Relaxed structures from a DFT study of Si on Hf's site next to Sr on Hf's site in HfO2 (P21/c)

They can include metastable forms, forms that only their symmetry keeps from distorting, and reference structures, such as a clean host or a free molecule. Many lattices were held, and may come from another functional. Learned potentials proposed many of the starting structures, and made any amorphous part.

A supercell with the defect (30 Hf, 64 O, 1 Si and 1 Sr atoms, charge -2), relaxed in r2SCAN:
96
Lattice="1.7293 0 -10.4475 9.3624 0 5.2101 -5.1136 -10.3633 0.0068" pbc="T T T"
Hf 0.405 -2.363 -9.381
Hf -2.596 -10.095 -9.04
O 4.342 -0.79 -8.747
O -0.816 -5.802 -8.602
O 1.104 -3.811 -7.954
O 1.191 -9.2 -7.818
O 1.546 -1.291 -7.772
O 1.619 -6.444 -7.619
O -1.632 -9.281 -7.305
O 3.423 -4.318 -6.994
Hf -0.04 -5.362 -6.766
Hf 5.079 -0.183 -6.811
Hf 5.122 -5.443 -6.671
Hf 2.192 -8.001 -6.318
Hf 2.201 -2.812 -6.342
Hf 7.311 -2.823 -6.313
O 3.852 -1.642 -6.051
O -1.197 -6.874 -6.047
O 3.901 -6.927 -6.026
O 5.706 -3.829 -5.354
O 0.571 -9.091 -5.347
O 0.629 -3.899 -5.347
O 1.098 -1.26 -5.163
O 5.273 -9.343 -5.147
O 1.095 -6.42 -5.1
O 6.205 -1.211 -5.134
O 6.065 -6.273 -4.981
O -2.131 -8.712 -4.535
O 2.823 -8.553 -4.376
O 2.934 -3.443 -4.434
O 7.999 -3.367 -4.389
Hf -0.439 -7.553 -4.164
Hf 4.659 -7.568 -4.159
Hf 4.647 -2.338 -4.162
Hf -0.445 -2.378 -4.143
Hf -3.39 -10.154 -3.765
Hf 1.743 -10.112 -3.713
Hf 1.774 -4.978 -3.711
Hf 6.827 -4.894 -3.651
O -1.588 -6.027 -3.463
O 3.467 -6.049 -3.389
O 3.448 -0.865 -3.41
O 8.577 -0.849 -3.439
O 0.176 -9.019 -2.74
O 5.311 -8.991 -2.676
O 0.184 -3.872 -2.729
O 5.246 -3.778 -2.699
O 0.706 -6.528 -2.53
O 0.723 -1.392 -2.544
O 5.774 -1.294 -2.499
O 5.777 -6.471 -2.423
O -2.585 -9.278 -1.985
O 2.501 -9.485 -1.814
O 2.489 -4.329 -1.795
O 7.57 -4.26 -1.72
Hf 4.226 -0.219 -1.551
Hf 9.315 -0.212 -1.567
Hf -0.816 -5.395 -1.521
Hf 4.195 -5.426 -1.483
Si -3.263 -7.92 -1.293
Hf 1.305 -7.982 -1.072
Hf 6.453 -7.973 -1.12
Hf 1.315 -2.82 -1.092
Hf 6.392 -2.78 -1.075
O -2.009 -6.936 -1.025
O 3.082 -6.951 -0.777
O 3.028 -1.703 -0.818
O 8.132 -1.697 -0.805
O -0.143 -9.235 -0.174
O 4.889 -9.11 -0.153
O -0.26 -3.912 -0.101
O 4.858 -3.943 -0.098
O 0.377 -6.37 0.037
O 0.295 -1.301 0.07
O 5.329 -1.317 0.123
O -3.515 -8.585 0.202
O 5.36 -6.465 0.221
O 2.069 -8.661 0.808
O 2.073 -3.496 0.817
O 7.174 -3.459 0.818
Hf 3.804 -7.656 1.14
Hf 3.763 -2.398 1.093
Sr -1.508 -7.704 1.182
Hf 0.917 -10.18 1.524
Hf 6.069 -4.954 1.519
Hf 0.91 -5.04 1.551
O 7.68 -0.967 1.808
O 2.731 -6.089 1.867
O 4.34 -9.259 2.35
O 4.466 -3.966 2.506
O 4.862 -1.432 2.715
O 5.068 -6.932 2.982
O 1.696 -9.482 3.392
O 6.762 -4.351 3.441
Hf 8.488 -0.203 3.688
O 7.301 -1.749 4.395

A supercell with the defect (30 Hf, 64 O, 1 Si and 1 Sr atoms, charge -2), relaxed in HSE06:
96
Lattice="1.7293 0 -10.4475 9.3624 0 5.2101 -5.1136 -10.3633 0.0068" pbc="T T T"
Hf 0.401 -2.364 -9.385
Hf -2.597 -10.095 -9.042
O 4.329 -0.809 -8.729
O -0.839 -5.83 -8.575
O 1.115 -3.816 -7.966
O 1.196 -9.211 -7.826
O 1.532 -1.292 -7.769
O 1.612 -6.441 -7.615
O -1.63 -9.277 -7.313
O 3.431 -4.307 -7.011
Hf -0.045 -5.363 -6.768
Hf 5.073 -0.185 -6.814
Hf 5.115 -5.445 -6.668
Hf 2.193 -8.003 -6.322
Hf 2.204 -2.814 -6.345
Hf 7.316 -2.827 -6.316
O -1.209 -6.859 -6.029
O 3.885 -6.91 -6.007
O 3.841 -1.632 -6.037
O 0.578 -9.086 -5.357
O 0.638 -3.894 -5.357
O 5.715 -3.823 -5.364
O 5.283 -9.34 -5.15
O 1.09 -1.26 -5.158
O 1.084 -6.42 -5.095
O 6.191 -1.21 -5.125
O 6.041 -6.266 -4.965
O -2.124 -8.722 -4.549
O 2.943 -3.459 -4.453
O 2.826 -8.569 -4.395
O 8.014 -3.393 -4.411
Hf -0.443 -7.554 -4.167
Hf 4.648 -7.569 -4.159
Hf 4.641 -2.337 -4.165
Hf -0.447 -2.374 -4.143
Hf -3.385 -10.152 -3.768
Hf 1.744 -10.112 -3.714
Hf 1.778 -4.979 -3.712
Hf 6.828 -4.892 -3.647
O -1.594 -6.038 -3.451
O 3.454 -6.065 -3.369
O 3.439 -0.878 -3.395
O 8.564 -0.867 -3.423
O 0.185 -9.022 -2.749
O 5.32 -8.991 -2.684
O 0.196 -3.876 -2.739
O 5.257 -3.774 -2.707
O 0.698 -6.529 -2.528
O 0.711 -1.394 -2.539
O 5.763 -1.29 -2.492
O 5.765 -6.467 -2.408
O -2.577 -9.263 -1.998
O 2.512 -9.468 -1.834
O 2.498 -4.314 -1.811
O 7.587 -4.228 -1.742
Hf 4.224 -0.219 -1.551
Hf 9.31 -0.211 -1.568
Hf -0.816 -5.395 -1.527
Hf 4.188 -5.427 -1.48
Si -3.259 -7.919 -1.286
Hf 1.312 -7.981 -1.074
Hf 6.459 -7.974 -1.123
Hf 1.319 -2.819 -1.093
Hf 6.396 -2.776 -1.076
O -2.023 -6.917 -1.011
O 3.076 -6.937 -0.758
O 3.021 -1.689 -0.803
O 8.12 -1.672 -0.784
O -0.131 -9.236 -0.183
O 4.901 -9.108 -0.162
O -0.252 -3.908 -0.114
O 4.872 -3.94 -0.107
O 0.376 -6.367 0.035
O 0.287 -1.303 0.074
O 5.32 -1.318 0.13
O -3.499 -8.599 0.201
O 5.35 -6.465 0.236
O 2.079 -8.677 0.789
O 2.085 -3.513 0.799
O 7.187 -3.47 0.796
Hf 3.804 -7.66 1.142
Hf 3.758 -2.397 1.091
Sr -1.496 -7.701 1.177
Hf 0.925 -10.18 1.522
Hf 0.917 -5.041 1.549
Hf 6.08 -4.947 1.511
O 7.666 -0.986 1.828
O 2.724 -6.108 1.886
O 4.341 -9.274 2.333
O 4.478 -3.979 2.498
O 4.846 -1.44 2.722
O 5.055 -6.95 3.003
O 1.708 -9.461 3.372
O 6.777 -4.329 3.417
Hf 8.483 -0.199 3.687
O 7.286 -1.727 4.414

A supercell with the defect (30 Hf, 64 O, 1 Si and 1 Sr atoms, charge -2), relaxed in PBEsol:
96
Lattice="1.7293 0 -10.4475 9.3624 0 5.2101 -5.1136 -10.3633 0.0068" pbc="T T T"
Hf 0.406 -2.36 -9.382
Hf -2.599 -10.096 -9.033
O 4.34 -0.794 -8.743
O -0.816 -5.809 -8.6
O 1.102 -3.813 -7.955
O 1.187 -9.194 -7.819
O 1.543 -1.296 -7.773
O 1.621 -6.445 -7.622
O -1.638 -9.295 -7.292
O 3.422 -4.32 -6.996
Hf -0.037 -5.369 -6.766
Hf 5.083 -0.189 -6.809
Hf 5.123 -5.446 -6.675
Hf 2.189 -8.003 -6.319
Hf 2.2 -2.818 -6.342
Hf 7.309 -2.827 -6.316
O 3.854 -1.648 -6.051
O -1.197 -6.88 -6.047
O 3.9 -6.925 -6.026
O 5.707 -3.834 -5.353
O 0.572 -9.093 -5.344
O 0.63 -3.901 -5.345
O 1.099 -1.26 -5.164
O 5.272 -9.342 -5.144
O 1.095 -6.42 -5.104
O 6.206 -1.212 -5.137
O 6.073 -6.28 -4.988
O -2.135 -8.705 -4.526
O 2.827 -8.552 -4.378
O 2.936 -3.444 -4.435
O 8.003 -3.37 -4.393
Hf 4.664 -7.564 -4.157
Hf -0.437 -7.549 -4.162
Hf 4.651 -2.335 -4.162
Hf -0.442 -2.373 -4.143
Hf -3.391 -10.151 -3.763
Hf 1.742 -10.107 -3.714
Hf 1.773 -4.974 -3.712
Hf 6.827 -4.894 -3.653
O -1.589 -6.022 -3.465
O 3.465 -6.05 -3.389
O 3.449 -0.865 -3.411
O 8.575 -0.85 -3.44
O 0.178 -9.018 -2.737
O 5.309 -8.994 -2.673
O 0.185 -3.87 -2.728
O 5.247 -3.78 -2.698
O 0.705 -6.53 -2.534
O 0.723 -1.39 -2.545
O 5.775 -1.297 -2.503
O 5.776 -6.477 -2.432
O -2.578 -9.288 -1.981
O 2.503 -9.487 -1.816
O 2.491 -4.331 -1.796
O 7.571 -4.265 -1.721
Hf 9.316 -0.218 -1.566
Hf -0.815 -5.4 -1.524
Hf 4.199 -5.431 -1.484
Hf 4.23 -0.224 -1.549
Si -3.281 -7.925 -1.295
Hf 1.305 -7.987 -1.075
Hf 6.45 -7.978 -1.118
Hf 1.314 -2.825 -1.092
Hf 6.39 -2.786 -1.078
O -2.018 -6.93 -1.027
O 3.081 -6.952 -0.777
O 3.028 -1.705 -0.818
O 8.131 -1.701 -0.806
O -0.139 -9.234 -0.171
O 4.887 -9.113 -0.148
O -0.259 -3.915 -0.099
O 4.859 -3.944 -0.097
O 0.374 -6.373 0.033
O 0.295 -1.301 0.07
O 5.329 -1.313 0.119
O -3.511 -8.591 0.217
O 5.36 -6.462 0.212
O 2.074 -8.66 0.807
O 2.075 -3.496 0.814
O 7.175 -3.454 0.816
Hf 3.807 -7.648 1.139
Hf 3.764 -2.392 1.092
Sr -1.496 -7.697 1.171
Hf 0.916 -10.175 1.525
Hf 0.905 -5.034 1.547
Hf 6.066 -4.947 1.516
O 7.685 -0.959 1.805
O 2.727 -6.084 1.862
O 4.352 -9.244 2.368
O 4.465 -3.957 2.507
O 4.866 -1.427 2.711
O 5.056 -6.913 2.969
O 1.698 -9.481 3.392
O 6.765 -4.347 3.435
Hf 8.492 -0.206 3.69
O 7.3 -1.749 4.393

A supercell with the defect (30 Hf, 64 O, 1 Si and 1 Sr atoms, charge -2), relaxed in RPBE:
96
Lattice="1.7293 0 -10.4475 9.3624 0 5.2101 -5.1136 -10.3633 0.0068" pbc="T T T"
Hf 0.408 -2.365 -9.378
Hf -2.596 -10.098 -9.034
O -0.778 -5.762 -8.648
O 1.09 -3.806 -7.942
O 1.177 -9.174 -7.818
O 1.567 -1.294 -7.777
O 1.629 -6.453 -7.633
O -1.641 -9.296 -7.287
O 3.406 -4.345 -6.961
Hf -0.036 -5.365 -6.769
Hf 5.086 -0.18 -6.811
Hf 5.13 -5.44 -6.677
Hf 2.191 -7.999 -6.316
Hf 2.2 -2.812 -6.338
Hf 7.307 -2.818 -6.309
O 3.933 -6.963 -6.064
O -1.174 -6.908 -6.081
O 3.872 -1.664 -6.08
O 0.563 -9.099 -5.335
O 0.616 -3.908 -5.337
O 5.694 -3.839 -5.343
O 1.112 -1.259 -5.169
O 5.251 -9.356 -5.133
O 1.111 -6.418 -5.111
O 6.223 -1.209 -5.146
O 6.105 -6.29 -5.008
O -2.145 -8.689 -4.506
O 2.915 -3.412 -4.402
O 7.972 -3.322 -4.35
O 2.81 -8.516 -4.339
Hf -0.434 -7.551 -4.161
Hf 4.675 -7.568 -4.163
Hf 4.654 -2.337 -4.159
Hf -0.444 -2.382 -4.143
Hf -3.395 -10.155 -3.753
Hf 1.747 -10.109 -3.711
Hf 1.772 -4.977 -3.71
Hf 6.828 -4.902 -3.657
O -1.57 -5.994 -3.493
O 8.6 -0.818 -3.466
O 3.494 -6.015 -3.427
O 3.468 -0.84 -3.437
O 0.166 -9.016 -2.729
O 5.295 -8.991 -2.66
O 0.169 -3.865 -2.715
O 5.23 -3.782 -2.689
O 0.719 -6.531 -2.535
O 0.741 -1.388 -2.55
O 5.791 -1.303 -2.51
O 5.796 -6.482 -2.448
O -2.59 -9.312 -1.956
O 2.479 -9.524 -1.774
O 2.472 -4.363 -1.763
O 7.539 -4.318 -1.683
Hf 9.317 -0.217 -1.564
Hf -0.822 -5.4 -1.515
Hf 4.204 -5.428 -1.489
Hf 4.233 -0.22 -1.548
Si -3.286 -7.928 -1.307
Hf 1.298 -7.983 -1.067
Hf 6.446 -7.974 -1.112
O -1.994 -6.971 -1.055
Hf 1.313 -2.824 -1.09
Hf 6.39 -2.791 -1.074
O 3.099 -6.979 -0.81
O 3.045 -1.732 -0.849
O 8.158 -1.749 -0.845
O -0.161 -9.229 -0.156
O 4.868 -9.119 -0.131
O 4.839 -3.951 -0.084
O -0.273 -3.923 -0.085
O 0.375 -6.377 0.038
O 0.312 -1.298 0.065
O 5.345 -1.311 0.112
O -3.543 -8.565 0.211
O 5.376 -6.463 0.199
O 2.05 -8.623 0.849
O 2.051 -3.463 0.851
O 7.147 -3.43 0.86
Hf 3.807 -7.646 1.14
Hf 3.765 -2.394 1.092
Sr -1.531 -7.705 1.179
Hf 0.907 -10.175 1.526
Hf 6.054 -4.963 1.532
Hf 0.902 -5.042 1.551
O 2.64 -0.752 1.663
O 2.749 -6.049 1.83
O 7.715 -0.917 1.763
O 4.356 -9.212 2.411
O 4.45 -3.942 2.517
O 4.885 -1.42 2.705
O 5.089 -6.886 2.943
O 1.666 -9.527 3.431
O 6.732 -4.39 3.483
Hf 8.494 -0.204 3.691
O 7.33 -1.79 4.357
